Relaxed structures from a DFT study of the Frank partial of vacancy type in GaP (F-43m)

They can include metastable forms and reference structures, such as a clean host or a free molecule. Learned potentials proposed many of the starting structures, and made any amorphous part.

A clean dipole's atoms and cell (154 Ga and 154 P atoms), relaxed in r2SCAN:
308
Lattice="20.5501 -20.3898 -1.8075 19.4145 20.3898 1.8572 0 0 7.7104" pbc="T T T"
Ga 29.468 -3.529 -0.07
Ga 25.345 -10.548 0.024
P 25.361 -8.189 0.033
Ga 27.538 -7.237 0.001
P 31.903 -7.134 -0.034
Ga 34.041 -6.007 0.013
P 27.519 -4.914 0.029
P 7.614 -3.948 0.041
P 34.058 -3.573 0.008
Ga 9.887 -3.424 0.015
Ga 3.23 -2.834 0.025
Ga 36.341 -2.731 0.027
Ga 25.3 -1.268 0.047
P 3.4 -0.447 0.023
P 36.452 -0.333 0.033
P 18.439 -17.568 0.09
Ga 20.726 -16.839 0.08
P 20.808 -14.473 0.073
Ga 23.072 -13.722 0.05
Ga 16.359 -13.476 0.09
P 23.11 -11.359 0.052
P 16.389 -11.112 0.095
Ga 18.65 -10.479 0.08
Ga 11.975 -9.934 0.1
P 18.665 -8.131 0.09
P 11.981 -7.571 0.122
Ga 20.903 -7.438 0.066
Ga 14.257 -7.024 0.141
Ga 7.568 -6.329 0.058
P 20.892 -5.095 0.075
Ga 23.102 -4.367 0.051
Ga 16.55 -4.135 0.127
P 23.117 -2.034 0.071
Ga 18.831 -1.117 0.109
P 14.28 -4.679 0.208
P 16.609 -1.816 0.166
P 12.325 1.776 0.201
Ga 12.195 -0.545 0.294
P 11.658 3.421 1.558
Ga 9.187 7.117 1.733
Ga 7.072 3.514 1.819
Ga 13.588 4.867 1.789
P 7.064 5.954 1.815
P 13.533 7.199 1.802
Ga 15.719 8.149 1.848
P 9.244 9.526 1.782
P 15.739 10.511 1.839
Ga 11.293 10.837 1.792
Ga 26.463 -13.668 1.936
P 26.495 -11.272 1.946
Ga 28.653 -10.202 1.908
P 28.716 -7.822 1.924
Ga 30.755 -6.469 1.886
P 30.755 -4.02 1.855
Ga 32.902 -2.779 1.936
Ga 4.65 0.323 1.93
P 4.777 2.72 1.864
P 24.528 4.14 1.944
P 17.985 4.343 1.897
Ga 20.188 5.077 1.918
P 33.512 6.298 1.946
P 26.83 7.017 1.94
P 20.178 7.42 1.893
Ga 29.106 7.562 1.932
Ga 22.413 8.116 1.912
P 29.111 9.923 1.928
P 22.43 10.463 1.895
Ga 24.693 11.091 1.912
Ga 17.972 11.334 1.864
P 24.718 13.455 1.899
P 18.012 13.698 1.853
Ga 20.274 14.455 1.874
P 20.357 16.821 1.864
P 21.869 -17.633 2.003
Ga 17.318 -16.75 2.02
P 24.212 -14.496 1.971
P 17.422 -14.364 2.016
Ga 19.689 -13.675 2.003
P 19.734 -11.313 2.006
P 13.053 -10.827 2.016
Ga 21.982 -10.593 1.984
Ga 15.32 -10.245 2.029
P 21.99 -8.244 1.991
Ga 24.212 -7.486 1.965
Ga 17.595 -7.302 2.025
P 8.633 -7.213 1.994
Ga 10.894 -6.622 2.024
P 24.165 -5.155 1.976
P 17.614 -4.967 2.041
Ga 19.839 -4.278 2.01
Ga 26.334 -4.342 1.966
P 10.9 -4.218 2.046
P 4.351 -3.663 1.955
Ga 6.649 -2.982 1.975
P 26.351 -2.043 1.979
P 19.887 -1.941 2.02
Ga 22.091 -1.216 2.003
P 6.948 -0.557 1.964
P 33 -0.277 1.971
Ga 37.659 0.436 1.951
P 28.904 0.608 2.042
P 22.227 1.112 1.974
P 15.697 1.294 2.023
Ga 24.447 1.823 1.964
Ga 17.907 2.013 1.99
P 31.177 3.388 1.984
Ga 33.446 3.918 1.962
Ga 26.802 4.67 1.978
P 15.331 -7.893 2.054
Ga 13.198 -3.779 2.134
Ga 15.48 -0.992 2.067
P 13.146 -1.434 2.272
Ga 28.489 -1.544 2.731
Ga 31.122 1.103 2.677
Ga 10.384 3.985 3.566
P 10.341 6.455 3.643
P 14.77 4.336 3.742
Ga 12.37 7.791 3.721
P 12.435 10.18 3.723
P 31.904 -7.136 3.819
Ga 29.464 -3.535 3.79
P 3.387 -0.447 3.831
Ga 1.136 0.38 3.828
P 8.243 2.721 3.754
Ga 3.611 3.518 3.789
Ga 16.933 5.142 3.813
P 23.493 7.291 3.844
P 16.873 7.466 3.785
Ga 19.092 8.229 3.813
P 25.772 10.233 3.845
P 19.101 10.575 3.798
Ga 14.595 11.231 3.76
Ga 21.349 11.298 3.817
P 14.636 13.626 3.751
P 21.393 13.658 3.806
Ga 23.664 14.343 3.823
Ga 16.878 14.473 3.774
P 16.933 16.849 3.763
Ga 19.221 17.621 3.782
P 19.353 20.001 3.77
P 18.442 -17.57 3.947
Ga 20.73 -16.842 3.936
P 20.81 -14.476 3.928
Ga 23.075 -13.728 3.906
Ga 16.359 -13.475 3.945
P 23.111 -11.363 3.907
Ga 25.346 -10.551 3.879
Ga 18.65 -10.479 3.938
Ga 11.975 -9.934 3.931
P 25.36 -8.192 3.887
P 18.665 -8.131 3.95
P 11.98 -7.57 3.928
Ga 20.902 -7.439 3.925
Ga 27.537 -7.241 3.857
Ga 7.574 -6.321 3.92
Ga 34.045 -6.012 3.868
P 20.891 -5.096 3.936
P 27.516 -4.918 3.884
Ga 23.101 -4.37 3.909
P 7.628 -3.937 3.924
P 34.066 -3.582 3.861
Ga 3.226 -2.835 3.868
Ga 36.354 -2.746 3.883
P 23.113 -2.038 3.935
Ga 25.293 -1.272 3.908
Ga 18.821 -1.116 3.933
P 36.51 -0.352 3.891
Ga 34.272 0.46 3.889
P 25.476 1.022 3.904
P 18.962 1.211 3.917
Ga 21.178 1.927 3.902
P 34.459 2.925 3.882
P 27.874 3.811 3.906
P 21.247 4.263 3.852
Ga 30.158 4.361 3.888
Ga 23.469 4.956 3.867
P 30.164 6.705 3.871
Ga 32.453 7.2 3.873
Ga 25.76 7.878 3.862
Ga 28.045 10.805 3.856
P 16.389 -11.111 3.954
Ga 14.255 -7.023 3.982
P 14.277 -4.676 4.028
Ga 16.549 -4.136 3.966
P 16.593 -1.816 3.964
Ga 8.039 0.243 3.987
Ga 27.761 1.47 3.954
Ga 14.636 2.053 3.953
Ga 9.903 -3.412 4.078
P 12.331 1.762 4.069
Ga 12.261 -0.533 4.355
P 9.998 -1.092 4.81
Ga 31.135 1.094 5.173
P 11.667 3.418 5.418
Ga 13.588 4.871 5.647
Ga 9.185 7.118 5.589
P 9.243 9.527 5.636
Ga 11.293 10.836 5.646
Ga 30.756 -6.474 5.74
P 30.759 -4.027 5.708
P 4.753 2.732 5.717
Ga 7.058 3.533 5.675
P 7.055 5.965 5.669
P 13.533 7.201 5.659
P 20.18 7.422 5.747
Ga 15.719 8.15 5.704
P 15.738 10.512 5.694
P 22.433 10.466 5.75
Ga 17.971 11.336 5.719
P 18.01 13.701 5.708
Ga 20.272 14.456 5.726
P 20.353 16.822 5.714
P 24.212 -14.496 5.833
Ga 26.463 -13.668 5.798
P 26.495 -11.272 5.804
Ga 21.983 -10.594 5.838
Ga 28.654 -10.203 5.764
P 21.993 -8.245 5.846
P 28.715 -7.823 5.779
Ga 24.215 -7.485 5.82
P 8.637 -7.224 5.849
P 24.168 -5.155 5.831
Ga 26.337 -4.339 5.821
P 4.311 -3.68 5.808
Ga 6.582 -2.985 5.826
Ga 32.905 -2.787 5.78
P 26.361 -2.039 5.832
P 6.692 -0.544 5.803
P 33.016 -0.285 5.813
Ga 4.507 0.347 5.775
Ga 37.674 0.434 5.828
P 22.221 1.111 5.837
Ga 24.442 1.821 5.838
Ga 17.912 2.021 5.844
P 31.179 3.398 5.798
Ga 33.448 3.921 5.801
P 24.527 4.139 5.801
P 17.989 4.349 5.752
Ga 26.801 4.669 5.819
Ga 20.192 5.08 5.773
P 33.513 6.3 5.802
P 26.829 7.016 5.796
Ga 29.106 7.56 5.807
Ga 22.415 8.119 5.765
P 29.11 9.921 5.79
Ga 24.696 11.094 5.767
P 24.723 13.459 5.757
P 21.872 -17.633 5.865
Ga 17.317 -16.747 5.874
P 17.421 -14.363 5.871
Ga 19.689 -13.676 5.857
P 19.736 -11.314 5.86
P 13.04 -10.813 5.871
Ga 15.311 -10.242 5.884
P 15.319 -7.885 5.909
Ga 17.586 -7.296 5.88
Ga 10.931 -6.752 5.879
P 17.598 -4.959 5.896
P 10.993 -4.418 5.905
Ga 19.828 -4.274 5.865
P 19.854 -1.936 5.872
Ga 22.068 -1.217 5.858
Ga 15.627 -1.005 5.93
P 28.917 0.618 5.872
P 15.712 1.292 5.877
Ga 13.251 -3.826 5.989
P 13.37 -1.496 6.147
Ga 28.516 -1.546 6.549
P 9.982 -1.09 7.087
Ga 10.378 3.983 7.409
P 10.341 6.457 7.498
Ga 8.001 0.234 7.638
P 8.236 2.717 7.585
P 14.77 4.33 7.595
P 16.872 7.463 7.64
Ga 12.369 7.794 7.577
P 12.434 10.183 7.579
Ga 14.596 11.233 7.617
P 14.637 13.629 7.609
Ga 16.88 14.476 7.633
P 16.939 16.852 7.627
Ga 19.23 17.625 7.641
P 19.382 20.005 7.635
Ga 1.149 0.379 7.715
Ga 34.191 0.523 7.748
P 34.448 2.952 7.736
Ga 3.613 3.517 7.652
P 21.246 4.264 7.708
Ga 30.155 4.272 7.746
Ga 23.469 4.958 7.722
Ga 16.932 5.138 7.669
P 30.174 6.649 7.728
Ga 32.447 7.203 7.729
P 23.488 7.292 7.7
Ga 25.754 7.873 7.717
Ga 19.091 8.226 7.668
P 25.766 10.226 7.7
P 19.098 10.571 7.652
Ga 28.034 10.803 7.711
Ga 21.345 11.292 7.672
P 21.383 13.65 7.66
Ga 23.651 14.332 7.677
P 25.524 1.022 7.757
P 18.958 1.211 7.774
Ga 27.829 1.49 7.801
Ga 21.169 1.929 7.76
Ga 14.635 2.045 7.805
P 27.863 3.82 7.762

A clean dipole's atoms and cell (156 Ga and 156 P atoms), relaxed in r2SCAN:
312
Lattice="21.3405 -20.3743 -2.1738 19.0405 20.3743 1.6549 0 0 7.7104" pbc="T T T"
P 33.335 -7.075 -0.468
P 35.54 -3.681 -0.515
Ga 31.068 -3.226 -0.52
Ga 28.913 -6.846 -0.372
P 22.213 -14.437 -0.256
Ga 24.461 -13.598 -0.282
P 24.493 -11.222 -0.293
Ga 19.96 -10.558 -0.255
Ga 26.702 -10.28 -0.331
P 19.977 -8.207 -0.264
P 26.74 -7.906 -0.329
Ga 22.206 -7.422 -0.288
P 22.186 -5.085 -0.287
P 15.564 -5 -0.251
P 28.958 -4.471 -0.338
Ga 17.793 -4.289 -0.271
Ga 24.381 -4.257 -0.298
P 17.833 -1.959 -0.298
Ga 19.991 -1.17 -0.273
P 19.909 -17.604 -0.24
Ga 22.18 -16.808 -0.249
P 15.38 -14.348 -0.191
Ga 17.662 -13.662 -0.222
P 17.703 -11.296 -0.224
Ga 13.238 -10.157 -0.152
Ga 15.535 -7.313 -0.227
Ga 11.055 -3.631 -0.185
P 24.213 -1.949 -0.249
Ga 26.337 -1.092 -0.2
P 13.236 -7.809 -0.146
P 26.214 1.197 -0.142
Ga 8.733 -6.364 -0.041
P 8.734 -3.931 0.009
Ga 4.25 -2.789 0.021
Ga 1.952 0.404 0.036
P 4.2 -0.385 0.094
Ga 8.566 0.703 0.142
Ga 28.474 1.562 0.147
P 10.618 0.045 0.921
Ga 32.189 0.296 1.243
P 34.436 -0.471 1.332
P 32.211 -3.948 1.413
Ga 34.393 -2.907 1.41
Ga 38.927 0.385 1.4
Ga 12.353 1.577 1.404
Ga 34.349 3.61 1.444
Ga 30 -9.898 1.538
P 30.056 -7.516 1.546
Ga 32.183 -6.369 1.459
P 14.608 -1.916 1.538
P 32.057 2.854 1.476
Ga 30.002 7.351 1.541
P 25.606 -14.348 1.644
Ga 27.805 -13.375 1.603
P 27.846 -10.985 1.593
Ga 23.342 -10.493 1.64
P 23.361 -8.136 1.636
Ga 25.572 -7.24 1.608
P 25.566 -4.894 1.622
Ga 21.084 -4.314 1.645
Ga 27.749 -3.922 1.609
Ga 16.779 -1.153 1.604
P 16.742 1.167 1.625
P 29.979 9.741 1.555
Ga 25.484 11.086 1.638
P 25.483 13.459 1.638
P 23.33 -17.581 1.679
Ga 18.754 -16.821 1.692
P 18.801 -14.451 1.7
Ga 21.066 -13.678 1.676
Ga 14.32 -13.418 1.749
P 21.101 -11.315 1.669
Ga 16.609 -10.462 1.71
P 16.626 -8.124 1.699
Ga 18.872 -7.421 1.668
P 18.875 -5.084 1.655
Ga 14.47 -4.198 1.666
P 21.022 -1.978 1.654
P 27.558 -1.617 1.723
Ga 23.175 -1.167 1.682
P 23.06 1.156 1.712
Ga 18.883 1.975 1.667
P 12.085 3.854 1.71
P 25.333 4.242 1.705
P 18.765 4.309 1.689
Ga 27.631 4.681 1.725
Ga 14.27 4.842 1.695
Ga 20.965 5.091 1.695
P 27.673 7.008 1.656
P 14.242 7.187 1.711
P 20.95 7.428 1.686
Ga 16.45 8.103 1.697
Ga 23.19 8.148 1.677
P 16.459 10.461 1.694
P 23.2 10.487 1.662
Ga 11.954 10.902 1.724
Ga 18.696 11.3 1.68
P 18.72 13.662 1.671
Ga 14.183 14.297 1.684
Ga 20.98 14.446 1.663
P 21.013 16.814 1.665
Ga 16.441 17.562 1.658
P 14.327 -11.046 1.763
Ga 12.127 -6.882 1.763
P 12.138 -4.525 1.756
Ga 25.202 1.953 1.775
Ga 9.753 7.412 1.769
P 9.808 9.798 1.779
P 9.815 -7.31 1.868
P 5.413 -3.613 1.938
P 0.795 -0.393 1.949
P 5.399 2.847 1.924
Ga 7.604 3.827 1.906
P 7.628 6.253 1.865
Ga 7.717 -2.886 1.969
Ga 5.353 0.416 2.047
P 7.6 -0.368 2.112
Ga 29.171 0.065 2.127
P 31.168 -0.766 3.133
P 35.541 -3.68 3.341
Ga 31.068 -3.226 3.336
P 37.79 -0.417 3.321
Ga 35.545 0.379 3.28
P 33.335 -7.073 3.386
P 11.399 -1.489 3.441
P 13.55 1.107 3.378
P 35.511 2.789 3.359
Ga 31.055 3.956 3.447
P 31.087 6.386 3.447
Ga 26.703 -10.283 3.531
P 26.741 -7.908 3.53
Ga 28.913 -6.847 3.485
P 28.958 -4.472 3.517
P 17.81 -1.956 3.539
Ga 13.648 -1.173 3.488
Ga 15.669 1.945 3.527
Ga 28.883 10.674 3.499
P 19.91 -17.604 3.617
Ga 22.182 -16.808 3.609
P 22.214 -14.437 3.601
Ga 17.663 -13.663 3.633
Ga 24.462 -13.599 3.576
P 17.704 -11.297 3.632
P 24.493 -11.223 3.565
Ga 19.96 -10.559 3.601
P 19.979 -8.208 3.592
Ga 22.207 -7.422 3.568
Ga 15.527 -7.305 3.626
P 22.187 -5.085 3.57
P 15.553 -4.989 3.593
Ga 17.786 -4.285 3.579
Ga 24.382 -4.257 3.557
P 24.216 -1.949 3.608
Ga 19.977 -1.173 3.572
P 19.911 1.165 3.59
Ga 22.057 1.966 3.636
P 15.464 4.241 3.621
P 22.048 4.297 3.623
Ga 24.263 5.029 3.629
Ga 17.656 5.075 3.618
P 24.285 7.346 3.604
P 17.611 7.408 3.622
Ga 13.069 7.827 3.647
Ga 26.579 7.865 3.585
Ga 19.836 8.205 3.614
P 13.104 10.207 3.648
P 26.576 10.212 3.56
P 19.841 10.553 3.605
Ga 15.304 11.175 3.624
Ga 22.095 11.302 3.591
P 15.332 13.554 3.612
P 22.122 13.664 3.587
Ga 17.57 14.416 3.599
Ga 24.405 14.36 3.573
P 17.592 16.788 3.588
Ga 19.855 17.596 3.591
P 15.381 -14.351 3.666
Ga 13.233 -10.138 3.691
P 13.222 -7.779 3.687
Ga 26.339 -1.091 3.657
P 26.21 1.198 3.713
P 28.712 3.82 3.656
Ga 10.884 4.355 3.673
P 10.903 6.745 3.683
Ga 8.722 -6.364 3.816
Ga 11.104 -3.72 3.78
P 8.81 3.036 3.821
Ga 4.243 3.634 3.84
P 8.745 -3.943 3.868
Ga 4.245 -2.795 3.866
P 4.173 -0.393 3.934
Ga 1.936 0.404 3.884
Ga 28.471 1.562 4.001
Ga 8.656 0.534 4.14
P 10.847 -0.281 5.113
Ga 32.188 0.297 5.098
P 34.435 -0.472 5.187
Ga 32.183 -6.371 5.315
P 32.211 -3.949 5.269
Ga 34.392 -2.907 5.265
Ga 38.931 0.385 5.259
Ga 12.436 1.533 5.346
P 32.057 2.854 5.331
Ga 34.349 3.608 5.3
Ga 30.001 -9.904 5.395
P 30.057 -7.52 5.403
P 14.671 -1.922 5.419
P 16.738 1.167 5.448
Ga 30.003 7.352 5.396
P 29.979 9.744 5.41
P 23.34 -17.581 5.536
Ga 18.752 -16.822 5.547
P 25.612 -14.353 5.501
Ga 21.065 -13.678 5.531
Ga 27.821 -13.404 5.463
P 21.1 -11.315 5.525
P 27.853 -11.004 5.451
Ga 23.341 -10.492 5.495
P 16.624 -8.122 5.548
P 23.361 -8.135 5.491
Ga 18.87 -7.419 5.521
Ga 25.57 -7.236 5.462
P 18.869 -5.081 5.507
P 25.566 -4.892 5.477
Ga 21.08 -4.313 5.499
Ga 14.496 -4.202 5.535
Ga 27.749 -3.921 5.464
P 21.011 -1.977 5.505
Ga 16.825 -1.154 5.481
Ga 23.168 -1.169 5.534
Ga 18.879 1.977 5.504
P 18.766 4.31 5.542
Ga 20.966 5.091 5.548
P 27.674 7.01 5.511
P 20.949 7.428 5.54
Ga 23.189 8.146 5.531
P 16.457 10.457 5.549
P 23.198 10.485 5.517
Ga 25.481 11.081 5.493
Ga 18.695 11.297 5.534
P 25.477 13.451 5.494
P 18.718 13.66 5.526
Ga 14.184 14.298 5.54
Ga 20.979 14.444 5.516
P 21.009 16.811 5.518
Ga 16.442 17.563 5.514
P 18.8 -14.452 5.556
Ga 14.318 -13.411 5.601
P 14.323 -11.036 5.611
Ga 16.607 -10.461 5.563
P 27.56 -1.617 5.578
P 23.06 1.156 5.572
Ga 25.202 1.953 5.633
P 12.078 3.815 5.584
P 25.333 4.242 5.561
Ga 27.631 4.682 5.58
Ga 14.262 4.829 5.559
P 14.239 7.177 5.57
Ga 9.75 7.42 5.615
Ga 16.447 8.098 5.552
P 9.806 9.804 5.63
Ga 11.954 10.904 5.577
P 9.817 -7.315 5.721
Ga 12.143 -6.941 5.654
P 12.184 -4.612 5.66
Ga 7.599 3.85 5.713
P 7.622 6.267 5.688
P 5.385 -3.626 5.792
Ga 7.679 -2.942 5.816
P 0.802 -0.392 5.81
P 5.396 2.851 5.763
Ga 5.303 0.423 5.868
P 7.515 -0.41 5.981
Ga 29.172 0.066 5.982
P 31.169 -0.766 6.988
P 11.294 -1.262 7.104
Ga 35.543 0.379 7.135
P 37.787 -0.419 7.174
P 35.51 2.787 7.215
Ga 13.64 -1.113 7.294
P 13.657 1.153 7.278
Ga 31.056 3.956 7.302
P 31.087 6.387 7.302
P 19.893 1.168 7.444
Ga 15.768 1.963 7.39
Ga 26.577 7.863 7.441
P 26.574 10.21 7.416
Ga 28.879 10.671 7.355
Ga 22.094 11.3 7.447
P 22.116 13.66 7.442
Ga 24.397 14.349 7.427
P 17.594 16.789 7.443
Ga 19.859 17.598 7.447
Ga 22.043 1.966 7.491
P 28.713 3.82 7.511
P 15.483 4.249 7.475
P 22.045 4.297 7.478
Ga 10.852 4.368 7.523
Ga 24.261 5.027 7.485
Ga 17.667 5.085 7.472
P 10.893 6.755 7.532
P 24.283 7.345 7.46
P 17.617 7.415 7.478
Ga 13.063 7.83 7.5
Ga 19.84 8.208 7.469
P 13.103 10.209 7.502
P 19.841 10.554 7.461
Ga 15.304 11.176 7.479
P 15.332 13.555 7.467
Ga 17.571 14.416 7.454
P 8.723 3.146 7.654
Ga 4.258 3.63 7.698

The stacking fault alone (6 Ga and 6 P atoms), relaxed in r2SCAN:
12
Lattice="3.3387 0 1.9276 -1.1129 18.9202 1.9276 0 0 3.8552" pbc="T T T"
Ga 1.669 6.705 1.928
Ga -0.557 13 1.928
P -0.557 15.36 1.928
Ga 0.556 0.399 3.855
P 0.556 2.77 3.855
Ga 2.782 3.559 3.855
P 2.782 5.919 3.855
Ga 0.556 9.853 3.855
P 0.556 12.214 3.855
P 1.669 9.066 5.783
Ga 1.669 16.153 5.783
P 1.669 18.524 5.783
